Relaxed structures from a DFT study of interstitial F at the threading mixed (a+c) dislocation in GaN (P63mc)

They can include metastable forms and reference structures, such as a clean host or a free molecule. Learned potentials proposed many of the starting structures, and made any amorphous part.

The defect in the dipole's cell (FGa336N336, charge +3), relaxed in r2SCAN:
673
Lattice="19.2073 -19.3712 2.4399 18.9034 19.3712 -3.2153 0 0 10.3674" pbc="T T T"
N 21.727 9.217 -1.767
N 16.999 11.976 -1.81
N 23.359 11.999 -1.783
N 20.202 11.979 -1.728
N 15.589 14.82 -1.693
N 18.796 14.755 -1.606
N 21.961 14.763 -1.611
Ga 28.041 7.473 -1.524
Ga 13.723 10.093 -1.509
Ga 15.314 7.259 -1.358
Ga 26.459 10.178 -1.377
N 20.657 17.539 -1.394
N 17.487 17.567 -1.378
Ga 24.915 7.44 -1.209
Ga 16.928 10.093 -1.234
Ga 23.315 10.165 -1.173
Ga 15.417 12.918 -1.224
Ga 24.959 12.925 -1.179
Ga 26.614 4.744 -1.147
Ga 18.561 7.339 -1.126
Ga 21.763 7.394 -1.082
Ga 20.139 10.127 -1.126
Ga 18.625 12.886 -1.077
Ga 21.808 12.908 -1.065
Ga 23.497 4.671 -0.951
Ga 20.331 4.616 -0.915
Ga 17.271 15.694 -0.924
Ga 20.422 15.675 -0.897
Ga 28.604 2.132 -0.808
Ga 25.418 1.977 -0.727
Ga 19.126 18.457 -0.666
Ga 35.353 0.974 -0.592
Ga 32.204 1.263 -0.584
Ga 19.13 1.827 -0.631
Ga 22.278 1.885 -0.648
Ga 24.154 -0.853 -0.355
Ga 27.221 -0.655 -0.433
N 32.601 4.813 -0.406
N 7.088 4.642 -0.266
Ga 12.855 0.538 -0.124
Ga 34.183 3.79 -0.112
N 10.365 4.573 -0.095
Ga 29.017 -3.088 0.011
Ga 9.892 0.843 0.041
N 8.869 7.39 -0.046
Ga 3.585 0.924 0.074
Ga 6.746 0.916 0.055
N 10.534 10.19 0.126
N 29.536 4.841 0.236
N 12.129 7.31 0.247
Ga 16.786 -3.796 0.304
Ga 5.452 3.696 0.279
Ga 8.663 3.661 0.347
N 13.735 4.394 0.421
N 27.975 7.494 0.416
Ga 7.212 6.461 0.468
N 13.759 10.121 0.463
F 31.898 -4.605 0.636
Ga 11.937 3.563 0.572
Ga 31.198 4.217 0.648
N 15.346 7.257 0.615
N 26.41 10.197 0.566
N 12.209 -4.765 0.716
Ga 10.434 6.398 0.662
N 24.894 7.428 0.736
N 16.941 10.103 0.731
N 15.429 12.944 0.743
Ga 15.401 -6.582 0.82
N 26.592 4.705 0.796
N 18.577 7.322 0.837
N 20.132 10.132 0.83
N 23.289 10.173 0.776
N 24.909 12.957 0.769
N 10.652 -7.428 0.873
Ga 31.386 -6.505 0.905
N 17.134 4.495 0.931
Ga 29.601 6.655 0.863
N 21.765 7.379 0.871
Ga 12.099 9.17 0.905
N 18.609 12.911 0.882
N 21.773 12.933 0.887
N 20.362 4.581 1.044
N 23.515 4.636 1
Ga 13.687 6.266 1.042
Ga 28.023 9.3 1.049
N 17.227 15.723 1.035
N 33.514 -1.679 1.092
N 20.376 15.711 1.056
N 7.563 -7.378 1.232
Ga 13.849 -4.054 1.175
N 30.384 -1.048 1.206
N 25.481 1.911 1.233
N 28.707 2.027 1.154
Ga 15.318 9.125 1.23
Ga 13.796 11.946 1.152
Ga 12.284 -6.574 1.323
N 9.238 -4.658 1.264
N 16.012 1.637 1.348
N 19.166 1.781 1.327
N 22.326 1.842 1.308
Ga 26.503 6.556 1.3
Ga 24.89 9.262 1.338
N 19.074 18.496 1.287
N 35.362 1.019 1.364
N 32.192 1.262 1.366
Ga 28.189 3.872 1.378
Ga 16.971 6.38 1.42
Ga 18.541 9.181 1.431
Ga 16.998 11.945 1.412
Ga 10.7 -9.225 1.487
N 6.182 -4.6 1.504
Ga 33.411 -3.513 1.533
N 27.294 -0.759 1.523
Ga 23.373 6.494 1.514
Ga 21.736 9.226 1.466
Ga 20.2 11.967 1.501
Ga 23.366 11.996 1.452
Ga 15.629 14.755 1.542
N 11.21 -1.979 1.562
N 21.067 -0.958 1.643
N 24.215 -0.906 1.599
Ga 15.598 3.507 1.584
Ga 20.201 6.447 1.554
Ga 18.794 14.734 1.621
Ga 21.953 14.748 1.622
N 8.073 -1.841 1.69
N 14.765 -1.364 1.697
N 17.897 -1.055 1.711
Ga 18.808 3.65 1.742
Ga 25.12 3.771 1.665
Ga 9.176 -6.494 1.775
Ga 10.841 -3.816 1.845
N 4.917 -1.825 1.778
Ga 35.188 -0.85 1.806
N 12.837 0.572 1.805
Ga 21.99 3.708 1.759
N 34.129 3.832 1.821
Ga 17.483 17.538 1.848
Ga 20.644 17.518 1.835
N 23.008 -3.699 1.918
N 29.346 -3.733 1.945
N 26.194 -3.647 1.936
Ga 32.054 -0.643 1.912
N 19.864 -3.745 2.003
N 3.607 0.948 2.028
N 6.769 0.947 2.008
N 9.908 0.889 1.991
Ga 23.95 0.976 2.021
Ga 27.131 1.149 1.959
N 23.076 -14.724 2.137
Ga 7.787 -3.7 2.139
Ga 17.664 0.831 2.096
Ga 20.793 0.918 2.064
Ga 30.492 1.902 2.122
Ga 33.852 1.977 2.144
N 19.907 -14.721 2.203
N 21.624 -6.484 2.175
N 24.818 -6.451 2.16
N 16.769 -3.88 2.24
Ga 14.657 0.576 2.247
N 5.476 3.724 2.236
N 21.635 -11.98 2.273
N 24.832 -11.972 2.261
N 23.273 -9.224 2.259
N 26.488 -9.213 2.326
N 28.049 -6.436 2.32
Ga 4.666 -3.684 2.273
Ga 25.823 -1.755 2.336
Ga 28.945 -1.282 2.293
N 8.694 3.703 2.309
N 16.79 -14.659 2.39
N 18.48 -11.969 2.428
N 20.097 -9.247 2.351
N 18.477 -6.537 2.358
Ga 19.537 -1.88 2.424
Ga 22.682 -1.826 2.36
Ga 12.884 -1.401 2.405
Ga 9.72 -0.998 2.391
N 7.233 6.485 2.427
N 30.425 -3.633 2.509
Ga 16.386 -2.035 2.523
Ga 3.378 -0.916 2.516
Ga 6.542 -0.924 2.465
N 11.973 3.601 2.532
N 31.047 3.788 2.465
Ga 19.626 -18.449 2.558
N 16.945 -9.252 2.606
Ga 24.604 -4.58 2.642
N 10.468 6.427 2.628
Ga 21.486 -15.682 2.741
N 15.351 -11.924 2.736
Ga 21.465 -4.622 2.672
Ga 11.573 1.699 2.724
Ga 8.397 1.819 2.739
Ga 5.228 1.854 2.73
Ga 23.225 -7.375 2.834
N 15.345 -6.556 2.758
Ga 18.379 -4.683 2.844
Ga 27.71 -4.601 2.778
Ga 2.064 1.852 2.758
N 29.547 6.557 2.799
Ga 18.349 -15.672 2.853
Ga 20.068 -12.917 2.946
Ga 23.225 -12.911 2.862
Ga 21.695 -10.155 2.936
Ga 24.866 -10.139 2.917
Ga 20.084 -7.411 2.939
Ga 26.413 -7.367 2.898
N 31.419 -6.396 2.852
Ga 32.695 4.681 2.86
N 12.123 9.186 2.878
N 13.795 -9.233 2.997
N 13.732 -3.771 2.993
Ga 7.106 4.608 2.957
N 13.742 6.289 3.019
N 27.977 9.257 2.989
Ga 18.555 -10.161 3.111
Ga 28.082 -10.137 3.055
Ga 10.367 4.522 3.118
N 13.766 12.016 3.113
Ga 16.948 -12.88 3.173
N 12.212 -11.882 3.184
Ga 16.97 -7.435 3.222
Ga 29.68 -7.326 3.192
N 26.454 6.496 3.243
Ga 8.847 7.356 3.173
N 15.332 9.149 3.201
N 12.222 -6.519 3.262
Ga 15.317 -4.718 3.317
N 28.1 3.745 3.324
N 24.863 9.238 3.284
Ga 15.423 -10.128 3.434
N 10.643 -9.196 3.428
N 33.284 -3.584 3.44
N 16.992 6.371 3.384
N 18.546 9.187 3.391
N 21.727 9.215 3.418
Ga 10.472 10.128 3.35
N 16.988 11.98 3.378
N 23.359 11.997 3.401
N 15.541 3.518 3.524
Ga 29.665 4.794 3.504
N 20.191 6.426 3.51
N 23.345 6.455 3.463
Ga 12.087 7.272 3.457
N 20.2 11.978 3.457
N 15.623 14.812 3.501
Ga 13.852 -12.76 3.576
N 25.07 3.696 3.61
N 18.807 14.755 3.582
N 21.965 14.761 3.575
Ga 13.846 -7.435 3.658
N 9.114 -6.454 3.717
Ga 31.686 -4.626 3.692
N 18.771 3.62 3.699
N 21.948 3.661 3.712
Ga 13.76 4.401 3.654
Ga 28.037 7.474 3.663
Ga 13.706 10.104 3.69
N 10.744 -3.731 3.78
N 35.141 -0.825 3.756
N 32.089 -0.622 3.844
Ga 15.31 7.262 3.829
Ga 26.458 10.177 3.807
N 20.663 17.538 3.791
N 17.494 17.57 3.811
Ga 12.274 -10.086 3.854
N 27.084 1.004 3.909
N 30.304 1.347 3.948
Ga 12.358 -4.719 3.963
N 17.62 0.789 4.045
N 20.749 0.865 4.017
N 23.901 0.912 3.975
Ga 26.614 4.734 4.041
Ga 24.916 7.437 3.975
Ga 16.923 10.094 3.951
Ga 23.315 10.164 4.011
Ga 15.391 12.909 3.965
Ga 24.958 12.924 4.006
Ga 10.718 -7.403 4.119
N 7.717 -3.649 4.084
N 33.846 2.068 4.092
Ga 17.086 4.545 4.146
Ga 18.56 7.34 4.059
Ga 21.765 7.391 4.102
Ga 20.138 10.126 4.059
Ga 18.62 12.884 4.108
Ga 21.807 12.907 4.119
N 4.608 -3.642 4.222
N 28.934 -1.739 4.158
N 14.62 0.549 4.179
Ga 23.503 4.662 4.235
N 22.647 -1.884 4.312
N 25.8 -1.832 4.281
Ga 33.515 -1.73 4.306
N 12.83 -1.324 4.339
N 9.659 -0.942 4.349
Ga 20.333 4.614 4.269
Ga 17.297 15.697 4.285
Ga 20.428 15.675 4.291
N 19.494 -1.938 4.378
N 6.481 -0.874 4.42
Ga 28.594 2.098 4.385
N 19.642 -18.42 4.513
Ga 7.59 -7.373 4.475
Ga 9.269 -4.682 4.509
N 16.387 -2.115 4.473
N 3.321 -0.874 4.469
Ga 22.285 1.88 4.536
Ga 25.436 1.942 4.467
Ga 19.134 18.461 4.52
N 21.427 -4.664 4.622
N 24.614 -4.616 4.599
Ga 35.368 0.977 4.589
Ga 32.234 1.217 4.602
Ga 15.986 1.711 4.572
Ga 19.133 1.826 4.553
N 21.498 -15.658 4.694
Ga 6.18 -4.614 4.741
N 27.859 -4.56 4.709
Ga 30.322 -0.536 4.663
N 11.51 1.79 4.681
N 2.012 1.892 4.71
N 5.182 1.897 4.684
N 8.357 1.873 4.694
N 18.342 -15.646 4.801
N 23.234 -12.89 4.816
N 23.214 -7.387 4.788
N 18.306 -4.744 4.788
Ga 11.157 -2.068 4.797
Ga 24.178 -0.865 4.83
Ga 27.302 -0.771 4.779
N 32.573 4.778 4.784
N 20.055 -12.903 4.895
N 21.682 -10.152 4.886
N 24.878 -10.125 4.874
N 20.042 -7.433 4.886
N 26.436 -7.351 4.861
Ga 8.044 -1.876 4.918
Ga 14.735 -1.284 4.936
Ga 17.872 -0.993 4.934
Ga 21.033 -0.917 4.872
N 7.089 4.645 4.919
N 28.1 -10.132 5.02
Ga 4.895 -1.847 5.008
N 16.904 -12.875 5.115
N 18.516 -10.168 5.055
N 29.676 -7.355 5.143
Ga 22.974 -3.667 5.149
Ga 12.856 0.538 5.06
Ga 34.175 3.778 5.074
N 10.366 4.577 5.09
N 8.869 7.398 5.141
N 16.9 -7.474 5.165
Ga 19.843 -3.707 5.237
Ga 26.148 -3.607 5.17
Ga 9.894 0.845 5.225
Ga 6.748 0.917 5.239
Ga 18.114 -17.503 5.272
N 15.201 -4.812 5.254
Ga 29.419 -3.597 5.3
Ga 3.589 0.926 5.258
N 10.525 10.212 5.325
Ga 19.96 -14.754 5.438
Ga 23.113 -14.751 5.367
N 15.357 -10.166 5.375
Ga 21.612 -6.463 5.408
Ga 24.782 -6.435 5.385
N 29.547 4.825 5.433
N 12.128 7.322 5.431
N 13.756 -12.86 5.516
Ga 21.661 -11.992 5.507
Ga 24.837 -11.985 5.488
Ga 23.269 -9.219 5.489
Ga 27.999 -6.42 5.548
N 31.215 -4.532 5.54
Ga 16.788 -3.797 5.488
Ga 5.454 3.698 5.463
Ga 8.664 3.663 5.531
Ga 16.857 -14.717 5.629
Ga 20.116 -9.241 5.589
Ga 26.464 -9.212 5.553
N 13.769 -7.477 5.597
Ga 18.491 -6.51 5.6
N 13.735 4.401 5.606
N 27.979 7.488 5.601
Ga 18.525 -11.99 5.668
Ga 7.213 6.466 5.653
N 13.729 10.18 5.657
N 12.209 -10.131 5.793
Ga 16.985 -9.267 5.85
Ga 11.938 3.567 5.756
Ga 10.435 6.405 5.846
N 15.338 7.277 5.799
N 26.411 10.196 5.75
Ga 31.265 -6.512 5.938
N 12.209 -4.766 5.9
Ga 31.188 4.134 5.873
N 24.893 7.429 5.92
N 16.931 10.118 5.913
N 15.382 12.961 5.924
Ga 15.403 -11.973 5.982
Ga 15.4 -6.583 6.004
N 26.591 4.706 5.98
N 18.574 7.329 6.02
N 20.126 10.137 6.014
N 23.286 10.175 5.96
N 24.905 12.956 5.953
N 10.652 -7.429 6.057
N 17.131 4.502 6.114
Ga 29.606 6.642 6.05
N 21.763 7.381 6.054
Ga 12.092 9.188 6.088
N 18.588 12.916 6.064
N 21.765 12.934 6.071
Ga 13.85 -9.261 6.242
N 20.361 4.584 6.228
N 23.516 4.635 6.183
Ga 13.685 6.275 6.226
Ga 28.024 9.296 6.233
N 17.135 15.718 6.23
N 20.343 15.708 6.243
N 33.55 -1.607 6.26
N 28.664 2.033 6.324
Ga 13.707 12.052 6.315
Ga 12.278 -11.917 6.428
N 7.563 -7.378 6.416
N 9.238 -4.659 6.448
Ga 13.85 -4.054 6.359
N 25.483 1.9 6.42
Ga 15.3 9.156 6.408
Ga 12.284 -6.575 6.508
N 32.259 1.324 6.529
N 16.012 1.64 6.531
N 19.165 1.783 6.51
N 22.324 1.843 6.492
Ga 26.502 6.555 6.483
Ga 24.888 9.263 6.522
N 19.055 18.492 6.471
N 30.312 -0.542 6.562
N 35.384 1.046 6.551
Ga 28.185 3.865 6.569
Ga 16.966 6.39 6.602
Ga 18.533 9.19 6.613
Ga 21.732 9.229 6.649
Ga 16.968 11.963 6.592
Ga 23.36 11.999 6.636
Ga 10.7 -9.226 6.672
N 6.183 -4.601 6.688
Ga 33.546 -3.419 6.705
N 11.21 -1.979 6.746
N 27.317 -0.802 6.709
Ga 20.198 6.451 6.737
Ga 23.373 6.494 6.697
Ga 20.186 11.973 6.684
Ga 15.455 14.769 6.713
N 21.066 -0.958 6.827
N 24.214 -0.906 6.783
Ga 15.597 3.51 6.767
Ga 25.123 3.763 6.844
Ga 18.742 14.737 6.806
Ga 21.934 14.749 6.806
N 8.074 -1.842 6.874
N 14.765 -1.363 6.881
N 17.897 -1.054 6.894
Ga 18.806 3.653 6.925
Ga 21.989 3.709 6.941
Ga 9.176 -6.494 6.959
Ga 10.841 -3.816 7.029
N 4.919 -1.825 6.962
Ga 35.219 -0.81 7.006
N 12.837 0.573 6.988
N 34.145 3.86 7.006
Ga 17.454 17.535 7.033
Ga 20.629 17.517 7.018
N 23.011 -3.7 7.103
N 26.199 -3.645 7.124
Ga 32.116 -0.568 7.094
Ga 27.138 1.095 7.125
N 18.061 -17.459 7.223
N 19.865 -3.746 7.187
N 3.611 0.949 7.212
N 6.771 0.948 7.192
N 9.908 0.89 7.175
Ga 20.792 0.918 7.247
Ga 23.948 0.975 7.202
Ga 30.407 1.601 7.21
N 23.078 -14.721 7.321
N 24.815 -6.45 7.343
Ga 7.788 -3.7 7.323
N 29.392 -3.5 7.269
Ga 17.663 0.832 7.279
Ga 33.872 2.015 7.341
N 19.906 -14.721 7.386
N 24.834 -11.966 7.446
N 23.273 -9.222 7.442
N 21.623 -6.485 7.359
N 16.769 -3.88 7.424
Ga 28.969 -1.575 7.381
Ga 14.657 0.578 7.43
N 5.48 3.727 7.42
N 21.634 -11.979 7.457
N 20.095 -9.249 7.535
N 26.491 -9.192 7.514
N 18.475 -6.539 7.542
N 28.051 -6.383 7.512
Ga 4.667 -3.684 7.458
Ga 22.682 -1.828 7.54
Ga 25.829 -1.757 7.506
N 8.696 3.706 7.493
N 16.781 -14.667 7.571
N 18.476 -11.973 7.612
Ga 19.537 -1.881 7.607
Ga 12.885 -1.4 7.588
Ga 9.72 -0.997 7.574
Ga 6.543 -0.923 7.649
N 7.241 6.496 7.613
Ga 19.635 -18.446 7.741
Ga 31.177 -4.357 7.69
Ga 16.386 -2.035 7.707
Ga 3.381 -0.915 7.701
N 11.974 3.602 7.716
N 31.057 3.749 7.681
N 16.94 -9.257 7.791
Ga 24.619 -4.579 7.814
N 10.471 6.433 7.812
Ga 21.487 -15.679 7.925
N 15.339 -11.937 7.922
N 15.344 -6.558 7.942
N 31.315 -6.307 7.907
Ga 21.467 -4.622 7.853
Ga 27.827 -4.493 7.908
Ga 11.573 1.7 7.907
Ga 8.398 1.821 7.923
Ga 2.07 1.854 7.942
Ga 5.231 1.856 7.913
Ga 18.348 -15.671 8.036
Ga 23.226 -12.907 8.046
Ga 23.227 -7.373 8.018
Ga 18.379 -4.684 8.027
Ga 32.68 4.687 8.032
N 29.55 6.559 7.984
Ga 20.067 -12.917 8.129
Ga 21.695 -10.154 8.12
Ga 24.87 -10.129 8.1
Ga 20.083 -7.412 8.123
Ga 26.426 -7.331 8.083
Ga 7.109 4.614 8.141
N 12.131 9.193 8.06
Ga 28.081 -10.123 8.242
N 13.793 -9.236 8.181
N 13.731 -3.772 8.177
N 13.742 6.291 8.203
N 27.978 9.258 8.172
Ga 18.553 -10.163 8.294
Ga 10.368 4.525 8.302
N 13.793 12.009 8.296
Ga 16.943 -12.885 8.357
N 12.209 -11.888 8.366
Ga 16.968 -7.439 8.406
Ga 29.677 -7.277 8.362
N 12.221 -6.521 8.446
N 26.453 6.504 8.426
Ga 8.856 7.371 8.357
N 15.343 9.144 8.377
Ga 15.317 -4.719 8.501
N 33.025 -3.573 8.523
N 28.097 3.763 8.509
N 24.863 9.241 8.467
Ga 10.499 10.165 8.528
Ga 15.418 -10.137 8.618
N 10.643 -9.199 8.612
N 16.994 6.369 8.566
N 23.343 6.461 8.646
Ga 12.087 7.275 8.64
N 18.548 9.186 8.573
N 15.541 3.519 8.707
Ga 29.686 4.777 8.659
N 20.191 6.427 8.693
Ga 13.838 -12.787 8.76
Ga 13.845 -7.437 8.842
N 25.062 3.716 8.788
Ga 13.758 4.401 8.836
N 9.113 -6.455 8.901
N 18.77 3.62 8.882
N 21.946 3.665 8.895
Ga 12.273 -10.092 9.039
N 10.742 -3.732 8.964
N 35.106 -0.83 8.95
N 32.091 -0.57 9.015
Ga 12.357 -4.719 9.147
N 27.061 1.073 9.084
N 30.302 1.382 9.137
N 17.618 0.79 9.228
N 20.744 0.867 9.2
N 23.894 0.922 9.159
Ga 10.717 -7.404 9.302
N 7.713 -3.65 9.268
N 28.821 -1.545 9.295
N 33.839 2.085 9.295
Ga 17.086 4.544 9.328
N 4.596 -3.643 9.407
N 14.618 0.549 9.363
N 22.634 -1.882 9.494
N 25.777 -1.806 9.468
Ga 33.449 -1.734 9.5
N 12.829 -1.324 9.523
N 9.657 -0.943 9.533
N 19.489 -1.937 9.561
N 6.476 -0.876 9.604
N 19.65 -18.416 9.697
Ga 7.588 -7.373 9.658
Ga 9.266 -4.683 9.693
N 16.385 -2.115 9.656
N 3.312 -0.876 9.653
N 21.42 -4.665 9.805
N 24.591 -4.616 9.776
Ga 30.306 -0.48 9.783
Ga 15.985 1.712 9.755
N 21.503 -15.655 9.877
Ga 6.173 -4.614 9.925
N 27.837 -4.488 9.883
N 11.508 1.789 9.864
N 2.006 1.89 9.895
N 5.179 1.895 9.867
N 8.355 1.871 9.878
N 18.351 -15.636 9.985
N 23.24 -12.885 9.999
N 23.223 -7.384 9.973
N 26.47 -7.319 10.048
N 18.304 -4.744 9.971
Ga 11.156 -2.068 9.98
N 20.06 -12.899 10.078
N 21.688 -10.149 10.07
N 24.89 -10.113 10.058
N 20.045 -7.432 10.07
Ga 8.041 -1.876 10.102
Ga 14.733 -1.284 10.119
Ga 17.869 -0.992 10.118
Ga 21.025 -0.914 10.055
N 18.52 -10.163 10.238
N 28.12 -10.101 10.208
Ga 4.889 -1.847 10.191
N 16.911 -12.864 10.298
N 16.902 -7.472 10.348
Ga 22.958 -3.664 10.33
Ga 26.089 -3.59 10.337
N 29.77 -7.239 10.357
N 15.2 -4.811 10.437
Ga 19.839 -3.706 10.42
Ga 18.128 -17.49 10.458
Ga 19.966 -14.749 10.622
Ga 23.117 -14.748 10.55
N 15.36 -10.161 10.558
Ga 21.615 -6.462 10.591
Ga 24.792 -6.431 10.568
N 13.762 -12.848 10.698
Ga 21.666 -11.989 10.69
Ga 24.843 -11.977 10.671
Ga 23.275 -9.216 10.672
Ga 26.476 -9.192 10.733
Ga 28.037 -6.362 10.725
Ga 16.867 -14.702 10.814
Ga 20.12 -9.239 10.772
N 13.77 -7.475 10.781
Ga 18.493 -6.509 10.783
Ga 18.531 -11.984 10.852
N 12.21 -10.129 10.977
Ga 16.987 -9.264 11.032
Ga 15.406 -11.968 11.162
Ga 13.851 -9.26 11.425
Ga 12.28 -11.916 11.609
N 18.052 -17.46 12.41
